Relaxed structures from a DFT study of BuOH adsorbed on α-cristobalite SiO2(101) with 2.4 OSiMe3 and 2.4 OH per nm²

They can include metastable forms and reference structures, such as a clean host or a free molecule. Learned potentials proposed many of the starting structures, and made any amorphous part.

A slab (C16H58O65Si36), relaxed in r2SCAN+rVV10 with the first 40 atoms held:
175
Lattice="12.8567 0 0 -2.0524 12.6918 0 0 0 33" pbc="T T F"
H 7.08 2.814 5
H 3.353 5.987 5
H -0.375 9.16 5
H 8.755 12.333 5
H 1.73 0.184 5.474
H 10.859 3.357 5.474
H 7.132 6.53 5.474
H 3.405 9.703 5.474
O 5.86 1.102 6.332
O 2.133 4.275 6.332
O 11.262 7.448 6.332
O 7.535 10.621 6.332
Si 6.589 2.542 6.355
Si 2.862 5.715 6.355
Si -0.866 8.888 6.355
Si 8.264 12.061 6.355
Si 2.254 0.294 6.843
O 9.267 0.518 6.773
Si 11.383 3.467 6.843
O 5.539 3.691 6.773
Si 7.656 6.64 6.843
O 1.812 6.864 6.773
Si 3.929 9.813 6.843
O 10.941 10.037 6.773
O 0 2.816 6.898
O 9.129 5.989 6.898
O 5.402 9.162 6.898
O 1.675 12.335 6.898
Si 5.232 0.017 7.345
O 2.383 1.84 7.29
Si 1.505 3.19 7.345
O 11.512 5.013 7.29
Si 10.634 6.363 7.345
O 7.785 8.186 7.29
Si 6.907 9.536 7.345
O 4.058 11.358 7.29
O 7.806 2.577 7.414
O 4.078 5.75 7.414
O 0.351 8.923 7.414
O 9.48 12.096 7.414
Si 9.106 1.724 7.833
Si 5.376 4.893 7.846
Si 1.647 8.066 7.84
O 10.412 2.673 7.866
O 6.682 5.846 7.865
O 2.956 9.015 7.866
Si 10.778 11.232 7.853
O -0.777 12.192 7.867
O 5.249 0.625 8.843
O 1.546 3.814 8.839
O 10.678 7.006 8.829
O 6.914 10.165 8.841
O 8.906 1.129 9.313
O 5.184 4.301 9.334
O 1.423 7.462 9.315
O 10.593 10.615 9.336
O 9.583 5.093 10.206
Si 4.803 0.214 10.343
O 0.487 1.912 10.28
Si 1.128 3.397 10.34
Si 10.237 6.569 10.317
O 5.821 8.267 10.256
Si 6.473 9.744 10.338
O 2.072 11.441 10.294
O 11.102 0.606 10.716
O 7.368 3.776 10.749
O 3.615 6.895 10.676
Si 9.601 1.193 10.764
Si 5.862 4.353 10.799
Si 2.129 7.521 10.764
O -0.117 10.055 10.825
Si -1.615 10.648 10.819
O 3.726 1.279 10.9
O 0.011 4.411 10.917
O 9.133 7.595 10.896
O 5.383 10.765 10.958
O 6.095 0.277 11.309
Si 12.589 0.883 11.269
O 9.691 2.705 11.331
O 2.392 3.471 11.335
Si 8.868 4.093 11.26
O 11.507 6.6 11.309
Si 5.079 7.24 11.265
O 2.247 9.034 11.316
O 7.749 9.783 11.322
Si 1.384 10.41 11.349
O -1.528 12.177 11.348
O 5.937 5.873 11.364
O 8.714 0.281 11.738
O 4.985 3.447 11.796
Si -0.095 5.733 11.846
O 1.248 6.627 11.773
O 10.318 9.779 11.822
Si 3.63 2.568 11.869
Si 8.97 8.882 11.87
Si 5.296 12.114 11.855
O 12.619 1.428 12.81
O 8.92 4.717 12.757
O 5.014 7.841 12.772
O 1.445 10.962 12.85
H 8.41 5.514 12.927
H 4.567 8.684 12.898
H 12.338 2.328 13.005
H 0.814 11.608 13.253
O 3.378 2.112 13.385
O -0.296 5.296 13.382
O 8.662 8.377 13.359
O 5.128 11.787 13.42
H 7.715 2.233 13.527
H -0.288 8.381 13.549
H 1.245 0.392 13.655
H 10.891 7.885 13.792
H 6.039 1.869 13.94
H 3.648 5.124 14.063
H 6.673 6.113 14.127
H 9.947 0.459 14.163
H 6.301 9.918 14.213
H -1.325 10.688 14.239
O -0.273 12.479 14.191
C 7.067 1.819 14.304
C -0.982 7.916 14.256
H 0.852 3.558 14.518
H 5.12 4.286 14.552
Si 7.568 0.072 14.722
C 4.073 4.454 14.815
Si -0.372 6.239 14.759
H 1.996 6.932 14.787
Si 7.928 8.13 14.825
Si 3.196 2.81 14.883
C 7.355 6.363 14.945
C -1.163 11.574 14.866
C 9.412 0.05 15.023
H 8.158 5.626 14.986
H 10.725 12.064 15.014
H -1.046 8.571 15.126
C 6.465 9.253 15.06
H 7.154 2.477 15.174
H 5.552 8.673 15.206
H 7.748 11.741 15.216
H 0.925 1.964 15.294
C 1.379 2.956 15.259
H 0.805 9.692 15.431
H 10.35 5.224 15.451
C 1.308 6.494 15.516
H 1.504 11.275 15.554
H 4.05 4.976 15.774
H 9.652 0.674 15.89
C 11.336 5.335 15.909
H 1.762 5.586 15.907
H 6.776 6.257 15.867
H 6.615 9.873 15.945
H 3.508 12.046 15.948
H 3.57 0.717 16.118
H 5.039 1.705 16.144
H 11.719 4.333 16.113
H 9.563 9.51 16.063
C 0.845 10.575 16.073
C 3.952 1.736 16.195
H 1.231 3.419 16.238
H 9.975 7.798 16.225
C 9.149 8.505 16.181
C -0.545 11.19 16.196
C 4.573 12.096 16.177
H 1.213 7.205 16.342
H 4.901 11.09 16.438
H -1.219 10.486 16.699
H -0.495 12.081 16.833
H 11.218 5.848 16.866
H 6.747 0.04 17.058
H 8.627 8.474 17.142
H 3.675 2.125 17.179
H 2.425 9.76 17.321
C 1.437 10.212 17.427
H 0.799 9.503 17.96
H 1.545 11.097 18.059

A slab (C16H58O65Si36), relaxed in r2SCAN+rVV10 with the first 40 atoms held:
175
Lattice="12.8567 0 0 -2.0524 12.6918 0 0 0 33" pbc="T T F"
H 7.08 2.814 5
H 3.353 5.987 5
H -0.375 9.16 5
H 8.755 12.333 5
H 1.73 0.184 5.474
H 10.859 3.357 5.474
H 7.132 6.53 5.474
H 3.405 9.703 5.474
O 5.86 1.102 6.332
O 2.133 4.275 6.332
O 11.262 7.448 6.332
O 7.535 10.621 6.332
Si 6.589 2.542 6.355
Si 2.862 5.715 6.355
Si -0.866 8.888 6.355
Si 8.264 12.061 6.355
Si 2.254 0.294 6.843
O 9.267 0.518 6.773
Si 11.383 3.467 6.843
O 5.539 3.691 6.773
Si 7.656 6.64 6.843
O 1.812 6.864 6.773
Si 3.929 9.813 6.843
O 10.941 10.037 6.773
O 0 2.816 6.898
O 9.129 5.989 6.898
O 5.402 9.162 6.898
O 1.675 12.335 6.898
Si 5.232 0.017 7.345
O 2.383 1.84 7.29
Si 1.505 3.19 7.345
O 11.512 5.013 7.29
Si 10.634 6.363 7.345
O 7.785 8.186 7.29
Si 6.907 9.536 7.345
O 4.058 11.358 7.29
O 7.806 2.577 7.414
O 4.078 5.75 7.414
O 0.351 8.923 7.414
O 9.48 12.096 7.414
Si 9.106 1.724 7.833
Si 5.377 4.893 7.845
Si 1.648 8.067 7.839
O 10.411 2.673 7.866
O 6.681 5.846 7.865
O 2.956 9.015 7.866
Si 10.779 11.232 7.852
O -0.777 12.192 7.867
O 5.251 0.624 8.843
O 1.546 3.813 8.84
O 10.678 7.007 8.828
O 6.918 10.163 8.842
O 8.909 1.125 9.312
O 5.186 4.299 9.333
O 1.425 7.461 9.314
O 10.593 10.616 9.335
O 9.574 5.098 10.203
Si 4.803 0.216 10.344
O 0.481 1.915 10.281
Si 1.125 3.398 10.341
Si 10.232 6.572 10.317
O 5.814 8.272 10.26
Si 6.472 9.746 10.34
O 2.071 11.445 10.298
O 11.102 0.601 10.723
O 3.614 6.893 10.681
Si 9.603 1.193 10.764
O 7.367 3.771 10.754
Si 5.864 4.354 10.798
Si 2.129 7.522 10.764
O -0.116 10.054 10.823
Si -1.613 10.65 10.818
O 3.727 1.286 10.895
O 0.009 4.414 10.916
O 9.131 7.602 10.894
O 5.385 10.775 10.95
O 6.092 0.28 11.314
Si 12.591 0.883 11.272
O 9.699 2.709 11.32
O 2.387 3.469 11.341
Si 8.869 4.092 11.258
O 11.501 6.599 11.31
Si 5.08 7.239 11.267
O 2.249 9.035 11.313
O 7.744 9.783 11.329
Si 1.383 10.411 11.349
O -1.522 12.179 11.346
O 5.943 5.875 11.357
O 8.711 0.291 11.742
O 4.982 3.455 11.797
Si -0.099 5.735 11.845
O 1.243 6.632 11.771
O 10.316 9.785 11.821
Si 3.63 2.571 11.869
Si 8.97 8.886 11.872
Si 5.296 12.117 11.855
O 12.623 1.427 12.813
O 8.927 4.711 12.756
O 5.017 7.832 12.777
H 8.404 5.498 12.938
H 4.563 8.67 12.912
O 1.44 10.957 12.852
H 12.348 2.329 13.008
H 0.812 11.607 13.254
O 3.388 2.11 13.385
O -0.296 5.303 13.383
O 8.673 8.382 13.363
O 5.134 11.781 13.419
H -0.281 8.405 13.529
H 7.754 2.228 13.55
H 1.243 0.394 13.668
H 10.908 7.888 13.797
H 6.076 1.865 13.957
H 3.732 5.114 14.084
H 9.97 0.492 14.173
H 6.711 6.092 14.166
C -0.959 7.934 14.248
H 6.281 9.879 14.221
O -0.268 12.485 14.2
C 7.104 1.809 14.322
H -1.322 10.697 14.266
H 0.893 3.582 14.518
H 5.183 4.239 14.573
Si 7.597 0.055 14.722
Si -0.324 6.266 14.749
H 2.045 6.949 14.677
C 4.138 4.428 14.832
Si 7.951 8.129 14.834
Si 3.227 2.802 14.888
C -1.146 11.581 14.891
C 9.444 0.01 15.001
H 8.224 5.63 14.99
C 7.409 6.354 14.967
H -1.02 8.59 15.116
C 6.47 9.228 15.073
H 7.78 11.687 15.098
H 10.746 12.073 15.057
H 7.191 2.457 15.199
H 5.571 8.631 15.238
H 0.944 1.996 15.313
C 1.413 2.981 15.265
C 1.383 6.528 15.439
H 0.828 9.691 15.425
H 1.533 11.272 15.532
H 10.418 5.283 15.55
H 4.122 4.942 15.796
H 1.848 5.625 15.829
H 9.698 0.553 15.916
H 6.852 6.24 15.902
H 6.62 9.86 15.949
C 11.425 5.388 15.959
H 9.581 9.536 16.048
H 3.544 12.037 15.964
H 3.576 0.692 16.1
H 5.053 1.668 16.145
C 0.881 10.576 16.064
C 3.966 1.707 16.191
H 1.273 3.458 16.238
H 11.804 4.384 16.162
H 10.007 7.829 16.229
C 9.175 8.529 16.18
C -0.507 11.193 16.209
C 4.611 12.082 16.185
H 1.324 7.254 16.256
H 4.936 11.076 16.447
H -1.173 10.49 16.722
H -0.445 12.083 16.848
H 11.357 5.919 16.911
H 6.795 0.028 17.063
H 8.659 8.506 17.144
H 3.687 2.086 17.178
H 2.48 9.761 17.288
C 1.495 10.216 17.409
H 0.863 9.51 17.956
H 1.616 11.103 18.035

A slab (C16H58O65Si36), relaxed in r2SCAN+rVV10 with the first 40 atoms held:
175
Lattice="12.8567 0 0 -2.0524 12.6918 0 0 0 33" pbc="T T F"
H 7.08 2.814 5
H 3.353 5.987 5
H -0.375 9.16 5
H 8.755 12.333 5
H 1.73 0.184 5.474
H 10.859 3.357 5.474
H 7.132 6.53 5.474
H 3.405 9.703 5.474
O 5.86 1.102 6.332
O 2.133 4.275 6.332
O 11.262 7.448 6.332
O 7.535 10.621 6.332
Si 6.589 2.542 6.355
Si 2.862 5.715 6.355
Si -0.866 8.888 6.355
Si 8.264 12.061 6.355
Si 2.254 0.294 6.843
O 9.267 0.518 6.773
Si 11.383 3.467 6.843
O 5.539 3.691 6.773
Si 7.656 6.64 6.843
O 1.812 6.864 6.773
Si 3.929 9.813 6.843
O 10.941 10.037 6.773
O 0 2.816 6.898
O 9.129 5.989 6.898
O 5.402 9.162 6.898
O 1.675 12.335 6.898
Si 5.232 0.017 7.345
O 2.383 1.84 7.29
Si 1.505 3.19 7.345
O 11.512 5.013 7.29
Si 10.634 6.363 7.345
O 7.785 8.186 7.29
Si 6.907 9.536 7.345
O 4.058 11.358 7.29
O 7.806 2.577 7.414
O 4.078 5.75 7.414
O 0.351 8.923 7.414
O 9.48 12.096 7.414
Si 9.106 1.724 7.833
Si 5.377 4.893 7.845
Si 1.648 8.067 7.839
O 10.411 2.674 7.866
O 6.682 5.846 7.865
O 2.956 9.015 7.866
Si 10.779 11.232 7.852
O -0.777 12.192 7.867
O 5.252 0.622 8.844
O 1.544 3.814 8.84
O 10.678 7.008 8.828
O 6.918 10.164 8.842
O 8.91 1.126 9.313
O 5.184 4.299 9.332
O 1.426 7.463 9.315
O 10.593 10.617 9.336
O 9.586 5.095 10.204
Si 4.808 0.211 10.345
O 0.49 1.91 10.279
Si 1.131 3.395 10.342
Si 10.24 6.57 10.317
O 5.827 8.266 10.258
Si 6.479 9.743 10.339
O 2.079 11.438 10.297
O 11.106 0.604 10.72
O 7.373 3.772 10.74
O 3.621 6.896 10.674
Si 9.605 1.192 10.764
Si 5.868 4.351 10.794
Si 2.134 7.52 10.763
O -0.113 10.055 10.819
Si -1.611 10.649 10.818
O 3.73 1.276 10.902
O 0.014 4.404 10.929
O 9.138 7.596 10.9
O 5.389 10.766 10.955
O 6.099 0.274 11.313
Si 12.594 0.883 11.27
O 9.697 2.706 11.326
O 2.398 3.466 11.335
Si 8.871 4.092 11.256
O 11.513 6.598 11.305
Si 5.086 7.237 11.264
O 2.248 9.031 11.32
O 7.753 9.783 11.324
Si 1.385 10.409 11.35
O -1.522 12.178 11.349
O 5.944 5.87 11.359
O 8.717 0.283 11.74
O 4.993 3.444 11.792
Si -0.091 5.733 11.848
O 1.255 6.621 11.769
O 10.322 9.781 11.822
Si 3.638 2.567 11.868
Si 8.976 8.884 11.873
Si 5.302 12.111 11.856
O -0.231 1.432 12.811
O 8.919 4.713 12.753
O 5.021 7.831 12.774
H 8.41 5.51 12.926
H 4.574 8.673 12.905
O 1.439 10.959 12.851
H 12.343 2.332 13.002
H 0.814 11.613 13.25
O 3.395 2.115 13.387
O -0.293 5.314 13.389
O 8.671 8.383 13.363
O 5.141 11.777 13.422
H -0.266 8.42 13.513
H 7.79 2.224 13.554
H 1.251 0.413 13.664
H 10.924 7.908 13.794
H 6.104 1.873 13.94
H 9.988 0.375 14.15
H 3.74 5.126 14.052
H 6.738 6.088 14.215
C -0.941 7.954 14.238
H 6.292 9.894 14.25
O -0.263 12.501 14.196
C 7.127 1.809 14.317
H -1.318 10.715 14.27
H 0.902 3.596 14.514
H 5.192 4.255 14.544
Si 7.602 0.052 14.725
Si -0.307 6.288 14.748
H 2.064 6.965 14.656
C 4.149 4.448 14.806
Si 7.965 8.14 14.843
Si 3.238 2.823 14.882
C -1.147 11.605 14.888
H 8.274 5.644 15.003
C 7.451 6.359 15
H 10.744 12.097 15.043
C 7.394 12.684 15.018
H -0.994 8.617 15.102
C 6.464 9.211 15.081
H 7.207 2.457 15.195
H 5.568 8.598 15.195
H 7.759 11.677 15.225
H 0.96 2.014 15.317
C 1.425 3.001 15.263
C 1.406 6.552 15.425
H 0.83 9.727 15.45
H 1.526 11.312 15.55
H 10.439 5.318 15.574
H 4.138 4.973 15.764
H 1.87 5.65 15.819
H 9.706 0.623 15.874
H 6.919 6.241 15.948
C 11.449 5.425 15.973
H 9.587 9.59 16.017
H 6.58 9.81 15.986
H 3.536 12.061 15.961
H 3.586 0.73 16.126
H 5.07 1.695 16.136
C 0.875 10.617 16.084
C 3.985 1.743 16.194
H 1.285 3.483 16.234
H 11.828 4.423 16.186
H 1.352 7.284 16.237
H 10.037 7.894 16.225
C 9.195 8.582 16.172
C -0.516 11.23 16.215
C 4.603 12.088 16.183
H 4.912 11.074 16.436
H -1.183 10.528 16.729
H -0.461 12.125 16.846
H 11.388 5.968 16.919
H 6.797 0.024 17.065
H 8.689 8.57 17.141
H 3.721 2.141 17.179
H 2.472 9.823 17.323
C 1.483 10.27 17.434
H 0.853 9.562 17.981
H 1.591 11.162 18.057

A slab (C16H58O65Si36), relaxed in r2SCAN+rVV10 with the first 40 atoms held:
175
Lattice="12.8567 0 0 -2.0524 12.6918 0 0 0 33" pbc="T T F"
H 7.08 2.814 5
H 3.353 5.987 5
H -0.375 9.16 5
H 8.755 12.333 5
H 1.73 0.184 5.474
H 10.859 3.357 5.474
H 7.132 6.53 5.474
H 3.405 9.703 5.474
O 5.86 1.102 6.332
O 2.133 4.275 6.332
O 11.262 7.448 6.332
O 7.535 10.621 6.332
Si 6.589 2.542 6.355
Si 2.862 5.715 6.355
Si -0.866 8.888 6.355
Si 8.264 12.061 6.355
Si 2.254 0.294 6.843
O 9.267 0.518 6.773
Si 11.383 3.467 6.843
O 5.539 3.691 6.773
Si 7.656 6.64 6.843
O 1.812 6.864 6.773
Si 3.929 9.813 6.843
O 10.941 10.037 6.773
O 0 2.816 6.898
O 9.129 5.989 6.898
O 5.402 9.162 6.898
O 1.675 12.335 6.898
Si 5.232 0.017 7.345
O 2.383 1.84 7.29
Si 1.505 3.19 7.345
O 11.512 5.013 7.29
Si 10.634 6.363 7.345
O 7.785 8.186 7.29
Si 6.907 9.536 7.345
O 4.058 11.358 7.29
O 7.806 2.577 7.414
O 4.078 5.75 7.414
O 0.351 8.923 7.414
O 9.48 12.096 7.414
Si 9.105 1.723 7.835
Si 5.377 4.893 7.848
Si 1.648 8.068 7.84
Si 10.778 11.233 7.85
O 10.411 2.672 7.866
O 6.682 5.845 7.865
O 2.956 9.015 7.866
O -0.777 12.192 7.867
O 5.243 0.618 8.843
O 1.544 3.823 8.836
O 10.681 6.999 8.831
O 6.936 10.153 8.847
O 8.898 1.128 9.315
O 5.186 4.305 9.339
O 1.423 7.473 9.318
O 10.586 10.617 9.331
O 9.547 5.109 10.214
Si 4.788 0.231 10.346
O 0.448 1.938 10.258
Si 1.1 3.418 10.333
Si 10.214 6.58 10.316
O 5.794 8.28 10.258
Si 6.466 9.748 10.339
O 2.053 11.462 10.338
O 11.083 0.603 10.727
O 3.596 6.907 10.706
Si 9.585 1.197 10.769
O 7.345 3.777 10.791
Si 5.844 4.367 10.814
Si 2.112 7.541 10.774
O -0.133 10.066 10.829
Si -1.627 10.668 10.814
O 3.714 1.316 10.869
O -0.014 4.442 10.901
O 9.114 7.626 10.863
O 5.374 10.796 10.906
O 6.08 0.303 11.31
Si 12.573 0.904 11.26
O 9.683 2.714 11.322
O 2.35 3.479 11.347
Si 8.854 4.098 11.275
O 11.468 6.614 11.33
Si 5.065 7.256 11.279
O 2.232 9.052 11.33
O -1.534 12.203 11.326
O 5.926 5.891 11.367
O 7.711 9.773 11.367
Si 1.357 10.422 11.377
O 8.693 0.297 11.751
O 4.942 3.482 11.811
Si -0.121 5.753 11.847
O 1.217 6.654 11.775
O 10.296 9.808 11.813
Si 5.277 12.12 11.834
Si 3.599 2.583 11.862
Si 8.966 8.887 11.869
O 12.608 1.475 12.792
O 8.935 4.708 12.775
O 5.016 7.861 12.786
H 4.533 8.682 12.924
O 1.382 10.957 12.888
H 12.31 2.374 12.965
H 8.428 5.503 12.966
H 0.683 11.524 13.292
O 3.347 2.084 13.366
O -0.305 5.31 13.383
O 8.735 8.351 13.363
O 5.094 11.742 13.386
H 7.554 2.183 13.501
H 1.223 0.453 13.747
H -0.122 8.424 13.656
H 11.031 8.033 13.927
H 10.447 11.612 13.86
H 5.904 1.776 13.97
H 6.634 6.139 14.026
H 3.808 5.044 14.207
H 6.314 9.815 14.152
O -0.496 12.356 14.199
C 6.943 1.754 14.299
H 9.8 0.941 14.424
C -0.828 7.965 14.356
H 0.931 3.599 14.539
H 7.809 11.878 14.547
C -1.636 11.597 14.632
Si 7.516 0.024 14.693
H 5.23 4.11 14.668
H 2.108 6.833 14.678
H -1.289 10.567 14.721
Si -0.282 6.24 14.772
Si 7.978 8.086 14.814
C 9.37 0.078 14.94
Si 3.224 2.719 14.899
C 4.188 4.312 14.925
C 7.287 6.358 14.875
H 8.047 5.58 14.963
C 6.618 9.323 15.074
H 7.045 2.412 15.167
H 0.904 1.991 15.278
C 1.416 2.953 15.273
H -0.808 8.565 15.27
C 1.442 6.434 15.448
H 10.447 5.261 15.55
H 5.734 8.836 15.494
H 12.251 0.391 15.791
H 1.883 5.52 15.837
H 6.657 6.284 15.766
H 6.941 10.095 15.775
H 3.604 0.494 15.869
H 4.171 4.779 15.913
H 3.529 11.802 15.911
C 10.658 12.101 15.949
H 9.629 0.161 15.999
C 11.458 5.338 15.956
C 3.922 1.507 16.121
H 11.827 4.321 16.108
H 9.72 9.259 16.121
H 5.009 1.529 16.154
H 9.972 7.516 16.208
C 9.213 8.296 16.191
H 9.836 11.432 16.23
C 4.577 11.981 16.154
H 1.282 3.398 16.262
H 1.412 7.166 16.26
H 5.019 11.03 16.448
H 0.232 10.652 16.455
H 1.575 0.296 16.877
H 11.403 5.823 16.933
H 4.613 12.65 17.017
H 3.554 1.735 17.125
H 8.682 8.269 17.147
C -1.182 12.18 17.084
C -0.406 10.887 17.31
H -1.081 10.041 17.467
H -1.707 12.459 18.003
H 0.239 10.965 18.187

A slab (C16H58O65Si36), relaxed in r2SCAN+rVV10 with the first 40 atoms held:
175
Lattice="12.8567 0 0 -2.0524 12.6918 0 0 0 33" pbc="T T F"
H 7.08 2.814 5
H 3.353 5.987 5
H -0.375 9.16 5
H 8.755 12.333 5
H 1.73 0.184 5.474
H 10.859 3.357 5.474
H 7.132 6.53 5.474
H 3.405 9.703 5.474
O 5.86 1.102 6.332
O 2.133 4.275 6.332
O 11.262 7.448 6.332
O 7.535 10.621 6.332
Si 6.589 2.542 6.355
Si 2.862 5.715 6.355
Si -0.866 8.888 6.355
Si 8.264 12.061 6.355
Si 2.254 0.294 6.843
O 9.267 0.518 6.773
Si 11.383 3.467 6.843
O 5.539 3.691 6.773
Si 7.656 6.64 6.843
O 1.812 6.864 6.773
Si 3.929 9.813 6.843
O 10.941 10.037 6.773
O 0 2.816 6.898
O 9.129 5.989 6.898
O 5.402 9.162 6.898
O 1.675 12.335 6.898
Si 5.232 0.017 7.345
O 2.383 1.84 7.29
Si 1.505 3.19 7.345
O 11.512 5.013 7.29
Si 10.634 6.363 7.345
O 7.785 8.186 7.29
Si 6.907 9.536 7.345
O 4.058 11.358 7.29
O 7.806 2.577 7.414
O 4.078 5.75 7.414
O 0.351 8.923 7.414
O 9.48 12.096 7.414
Si 9.105 1.724 7.832
Si 5.377 4.892 7.847
Si 1.648 8.067 7.84
O 10.412 2.671 7.866
O 6.681 5.846 7.865
O 2.956 9.015 7.866
Si 10.779 11.234 7.853
O -0.775 12.192 7.866
O 5.268 0.65 8.831
O 10.683 6.998 8.83
O 1.538 3.794 8.851
O 6.908 10.149 8.85
O 8.887 1.127 9.307
O 5.189 4.293 9.333
O 1.433 7.469 9.32
O 10.596 10.633 9.343
O 9.622 5.06 10.213
O 2.136 11.398 10.203
Si 4.843 0.182 10.315
O 0.51 1.88 10.313
Si 10.261 6.543 10.32
O 5.88 8.221 10.286
Si 1.146 3.366 10.358
Si 6.508 9.709 10.355
O 11.109 0.581 10.64
Si 9.609 1.163 10.744
O 7.388 3.764 10.73
O 3.64 6.908 10.666
Si 5.874 4.314 10.797
Si 2.147 7.507 10.766
O -0.09 10.091 10.784
Si -1.603 10.652 10.823
O 3.732 1.188 10.916
O 9.151 7.557 10.904
O 0.04 4.375 10.966
O 5.407 10.703 11.006
O 6.128 0.231 11.283
Si 12.564 0.866 11.281
O 9.698 2.669 11.335
O 2.433 3.42 11.329
Si 8.886 4.066 11.26
O 11.545 6.583 11.293
Si 5.103 7.21 11.285
O 2.237 9.018 11.342
O 7.8 9.764 11.315
Si 1.42 10.411 11.274
O 5.92 5.82 11.396
O -1.544 12.166 11.403
O 8.745 0.232 11.72
O 5.018 3.359 11.769
O 1.284 6.595 11.769
O 10.368 9.732 11.806
Si 3.653 2.499 11.864
Si -0.071 5.719 11.863
Si 9.011 8.852 11.871
Si 5.323 12.078 11.865
O 12.459 1.438 12.805
O 8.927 4.683 12.759
O 5.028 7.802 12.794
O 1.497 11.044 12.763
H 12.107 2.322 12.949
H 8.433 5.489 12.934
H 4.632 8.669 12.925
H 1.113 11.912 12.924
O 3.408 2.02 13.379
H 7.637 2.246 13.435
O -0.286 5.333 13.408
O 8.719 8.351 13.36
O 5.136 11.807 13.437
H -0.165 8.413 13.499
H 11.002 7.995 13.792
H 3.646 5.076 13.944
H 6 1.861 13.964
H 9.932 0.73 14.113
H 6.365 9.903 14.144
H -0.943 10.945 14.1
C -0.861 7.998 14.235
H 12.422 0.096 14.338
C 7.049 1.846 14.265
H 6.728 6.16 14.255
H 0.866 3.519 14.442
H 5.127 4.26 14.447
H -0.276 12.556 14.438
Si 7.62 0.126 14.705
C 4.082 4.432 14.713
H 2.099 6.888 14.743
Si 3.206 2.793 14.85
Si -0.305 6.31 14.766
C -0.915 11.754 14.844
C 9.469 0.155 14.919
Si 8.017 8.18 14.855
H 7.878 11.859 14.925
H 8.256 5.679 15.035
C 7.451 6.415 15.036
C 6.554 9.312 15.039
H 7.175 2.536 15.105
H -0.882 8.684 15.083
O 10.635 12.251 15.097
H 0.929 1.926 15.216
C 1.385 2.919 15.191
H 5.645 8.749 15.263
H 1.023 9.799 15.296
H 10.399 5.386 15.539
C 1.398 6.504 15.489
H 1.719 11.374 15.49
H 4.064 4.987 15.653
H 9.737 0.64 15.862
H 1.807 5.583 15.898
H 6.732 10.009 15.859
C 11.404 5.465 15.959
H 6.924 6.312 15.989
H 9.648 9.646 15.969
C 1.063 10.649 15.982
H 5.053 1.727 16.143
C -0.329 11.247 16.144
H 3.629 12.111 16.063
H 3.58 0.752 16.202
C 3.967 1.772 16.202
H 1.215 3.377 16.169
H 11.756 4.45 16.16
H 10.102 7.951 16.217
C 9.262 8.64 16.157
C 4.705 12.179 16.223
H 1.351 7.239 16.299
H 5.06 11.187 16.504
H -1.01 10.501 16.569
H 11.338 5.992 16.913
H -0.304 12.076 16.862
H 6.925 0.156 17.071
H 8.767 8.654 17.132
H 3.704 2.217 17.167
H 2.652 9.763 17.174
C 1.67 10.22 17.31
H 1.028 9.494 17.816
H 1.79 11.074 17.983
